Relaxed point defects in NaO (P63/mmc)

Each is one defect in a periodic cell, named by the atoms that it adds and removes. Nearby atoms may have rearranged, and its site needn't be the most stable one. Unless it was free, the lattice is the bulk crystal's, which may come from another functional.

One interstitial H atom (HNa32O32, charge +1), loosely relaxed in r2SCAN:
65
Lattice="9.2011 -3.1873 0 1.8402 9.562 0 5.5206 3.1873 8.3173" pbc="T T T"
Na 7.455 0.03 0.003
Na 5.505 3.127 0.033
Na 11.028 6.359 0.016
Na 3.667 0.199 0.123
Na 7.571 6.303 0.099
O 5.529 7.435 1.177
O 1.82 1.044 1.33
O 9.175 1.024 1.328
O 5.499 1.097 1.307
O 3.651 4.227 1.271
O 7.345 4.232 1.287
O 11.012 4.216 1.29
O 9.242 7.385 1.335
Na 11.005 2.089 2.025
Na 5.492 5.324 1.989
Na 3.677 8.45 2.006
Na 7.368 8.498 1.954
Na 9.202 -1.093 2.121
Na 3.622 2.144 2.144
Na 7.359 2.127 2.085
Na 9.186 5.241 2.157
O 5.541 7.441 2.736
O 7.294 4.242 2.844
O 11.052 4.181 2.843
O 3.651 4.275 2.826
O 9.168 1.029 2.884
O 5.467 1.074 2.855
O 9.187 7.395 2.886
O 12.856 7.377 2.886
Na 8.972 9.492 3.949
Na 5.43 3.236 4.041
Na 11.037 6.205 4.038
Na 7.323 6.349 4.108
Na 3.679 6.35 4.13
Na 5.495 9.523 4.119
Na 11.036 0.136 4.185
Na 9.28 3.027 4.232
O 3.675 2.139 5.424
O 5.579 5.269 5.419
O 9.227 5.26 5.43
O 12.871 5.359 5.433
O 7.33 8.47 5.412
O 10.829 8.94 5.512
H 10.292 9.835 5.548
O 7.653 1.694 5.572
O 11.083 2.102 5.586
Na 7.401 4.125 6.157
Na 5.494 7.415 6.201
Na 9.157 7.385 6.183
Na 12.852 7.486 6.186
Na 7.353 10.607 6.181
Na 12.958 1.062 6.25
Na 11.082 4.259 6.256
Na 9.417 1.25 6.973
O 5.609 5.281 6.974
O 9.2 5.28 6.986
O 12.897 5.376 6.989
O 7.341 8.479 6.968
O 14.723 8.49 6.981
O 10.959 8.573 6.986
O 7.356 2.041 7.052
O 11.3 2.223 7.122
Na 7.342 6.33 8.277
Na 14.704 6.367 8.28
Na 9.071 9.516 8.314

One interstitial H atom (HNa32O32, charge -1), loosely relaxed in r2SCAN:
65
Lattice="9.2011 -3.1873 0 1.8402 9.562 0 5.5206 3.1873 8.3173" pbc="T T T"
Na 9.206 -3.157 0.007
Na 7.388 -0.002 0.005
Na 1.848 3.194 0.01
Na 5.531 3.225 0.045
Na 3.716 6.366 0.043
Na 7.343 6.365 0.062
O 1.854 1.062 1.242
O 9.208 1.078 1.243
O 5.539 1.073 1.311
O 11.06 4.262 1.313
O 9.204 7.438 1.253
O 3.641 4.229 1.374
O 7.419 4.232 1.38
O 5.532 7.499 1.379
Na 5.53 5.317 1.938
Na 3.695 2.122 2.088
Na 7.372 2.135 2.087
Na 11.043 2.14 2.087
Na 9.216 5.308 2.097
Na 3.693 8.51 2.092
Na 7.367 8.521 2.097
Na 9.216 -1.05 2.229
O 9.21 1.122 2.797
O 9.166 7.418 2.806
O 3.734 10.606 2.797
O 5.538 1.077 2.87
O 3.679 4.254 2.927
O 7.373 4.253 2.933
O 11.061 4.262 2.872
O 5.527 7.451 2.932
Na 7.427 -0.011 4.137
Na 11.016 -0.011 4.122
Na 11.064 6.439 4.137
Na 5.524 3.225 4.168
Na 9.206 3.182 4.189
Na 3.714 6.364 4.169
Na 7.367 6.382 4.169
Na 5.521 9.57 4.19
O 11.06 8.51 5.048
O 3.715 2.108 5.469
O 7.386 2.142 5.471
O 11.042 2.164 5.47
O 5.511 5.307 5.472
O 9.199 5.33 5.468
O 12.906 5.327 5.468
O 7.374 8.489 5.47
Na 9.222 0.983 6.245
Na 11.052 4.294 6.244
Na 9.294 7.496 6.243
Na 12.821 7.5 6.239
Na 7.403 10.613 6.24
Na 12.855 1.048 6.251
Na 7.364 4.265 6.254
Na 5.533 7.437 6.253
H 11.058 8.516 6.327
O 7.383 2.14 7.027
O 11.038 2.165 7.025
O 5.508 5.308 7.026
O 9.2 5.334 7.024
O 12.899 5.333 7.024
O 7.375 8.493 7.026
O 14.752 8.482 7.024
O 11.054 8.508 7.489
Na 9.205 3.184 8.31
Na 14.717 6.383 8.308

One interstitial H atom (HNa32O32, atomic moments summing to 0.9 μB), loosely relaxed in r2SCAN:
65
Lattice="9.2011 -3.1873 0 1.8402 9.562 0 5.5206 3.1873 8.3173" pbc="T T T"
Na 0.009 0.014 0.001
Na 7.382 0.01 0
Na 1.844 3.195 0.008
Na 9.204 3.194 0
Na 5.532 3.198 0.05
Na 3.681 6.38 0.051
Na 7.379 6.382 0.057
O 1.857 1.062 1.293
O 5.539 1.073 1.311
O 9.205 1.073 1.278
O 3.66 4.242 1.349
O 11.054 4.262 1.309
O 9.213 7.442 1.289
O 7.398 4.242 1.356
O 5.527 7.479 1.356
Na 5.536 5.322 2.007
Na 3.698 2.133 2.092
Na 7.371 2.136 2.092
Na 11.043 2.142 2.086
Na 9.214 5.31 2.097
Na 3.687 8.5 2.089
Na 7.372 8.511 2.092
Na 9.21 -1.046 2.169
O 9.208 1.103 2.824
O 9.188 7.427 2.83
O 3.715 10.612 2.825
O 5.536 1.077 2.866
O 3.685 4.26 2.893
O 7.367 4.256 2.904
O 11.056 4.258 2.866
O 5.526 7.454 2.889
Na 7.372 0.01 4.129
Na 11.062 0.021 4.123
Na 11.05 6.365 4.129
Na 5.531 3.215 4.179
Na 9.211 3.195 4.182
Na 3.699 6.369 4.176
Na 7.369 6.378 4.173
Na 5.54 9.572 4.19
O 11.063 8.497 5.054
O 3.697 2.126 5.471
O 7.379 2.131 5.476
O 11.047 2.14 5.473
O 5.525 5.313 5.477
O 9.21 5.33 5.475
O 12.898 5.325 5.468
O 7.382 8.5 5.471
Na 9.214 1.039 6.243
Na 7.371 4.26 6.25
Na 11.052 4.272 6.247
Na 5.532 7.444 6.248
Na 9.241 7.465 6.24
Na 12.867 7.465 6.238
Na 12.88 1.065 6.252
H 11.057 8.513 6.319
Na 7.381 10.626 6.252
O 7.381 2.132 7.03
O 11.043 2.139 7.027
O 5.521 5.318 7.03
O 9.209 5.334 7.03
O 12.893 5.334 7.022
O 7.381 8.5 7.025
O 14.731 8.5 7.025
O 11.048 8.521 7.429
Na 9.212 3.19 8.313
